Computed properties of NaCaAlH6 (F-43m)

This crystal was derived from NaSrAlH6 (F-43m; itself a constructed crystal) by replacing Sr by Ca.

Our DFT code relaxed the cell in r2SCAN, with our DFT code's soft PAW datasets, plane waves to 500 eV, Gaussian smearing of 0.02 eV. That geometry also served for the hybrid HSE06 (our DFT code). A copy was also relaxed with PBEsol (our DFT code).

Computing times, on virtual CPUs of a shared AMD EPYC server
Method | k-points | One run
r2SCAN (our DFT code) | 6×6×6 | 14 s on 1 CPU
PBEsol (our DFT code) | 6×6×6 | 10 s on 1 CPU
rSCAN (GPAW) | 6×6×6 | not given
DD-r2SCANH (VASP) | 4×4×4 | not given
HSE06 (our DFT code) | 3×3×3 | 11 s on 1 CPU
RPA@r2SCAN (VASP) | n/a | not given
One run is the wall time to compute the 9-atom cell from scratch, at fixed geometry with those k-points, plus any analysis of its bands, orbitals and charges, which differs between methods. One run of DD-r2SCANH (VASP) leaves out the run for its permittivity. Semilocal runs correct the energies, forces and stresses of HSE06 (our DFT code) for a coarse k-mesh, and a single run's time leaves them out. The RPA's time for a cell covers about twenty starts of its program, on the primitive cell and several k-meshes, which count as one run.

A machine-learned potential finds that this structure, once disturbed, distorts and gains at least 17 meV per atom. The HSE06 k-mesh is coarse, which can put its gap about 0.05 eV off.

The crystal is cubic (F-43m). Its primitive cell in extended XYZ format, in Å:
9
Lattice="3.5695 -2.524 -2.524 0 0 -5.0481 3.5695 2.524 -2.524" pbc="T T T"
H 5.354 -1.218 -6.354
H 5.354 -1.218 -8.79
H 5.354 1.218 -8.79
H 5.354 1.218 -6.354
H 3.632 0 -7.572
H 7.077 0 -7.572
Na 0 0 0
Al 5.354 0 -7.572
Ca 3.57 0 -5.048

Al has 6 H at 1.72 Å.

At 0 K, r2SCAN finds it unstable, with imaginary vibration at the zone centre (down to 336i cm⁻¹). The RPA's numerical error is about 5 meV per atom in a crystal with a clear gap and 15 in one without, or at times three times that, so it doesn't resolve smaller differences. In RPA@r2SCAN (VASP), at the r2SCAN geometry, this crystal's formation energy from the elements is −0.340 eV/atom.

Property | r2SCAN | HSE06 | PBEsol
Band gap (eV) | 2.74 | 3.21 | 1.92
Formation energy (eV/atom) | −0.348 | n/a | −0.301
Volume per atom (Å³) | 10.11 | n/a | 9.81
Mean static permittivity | 15.6 | n/a | 15.4
Bulk modulus (GPa) | n/a | n/a | 40
Harmonic-mean electron mass (m_e) | 0.549 | 0.507 | 0.515

In r2SCAN the gap is direct; the valence edge is mainly H s. The hybrid DD-r2SCANH in the program VASP disagrees on the band gap, giving 4.36 eV. The cohesive energies that follow leave out zero-point motion and spin-orbit coupling. Auxiliary-field quantum Monte Carlo (AFQMC, in our DFT code with VASP) gives a cohesive energy of 2.63 ± 0.05 eV/atom at the r2SCAN geometry, while PBEsol gives 2.63, r2SCAN gives 2.65, Hartree-Fock gives 1.91 and the RPA on Hartree-Fock's orbitals gives 2.47.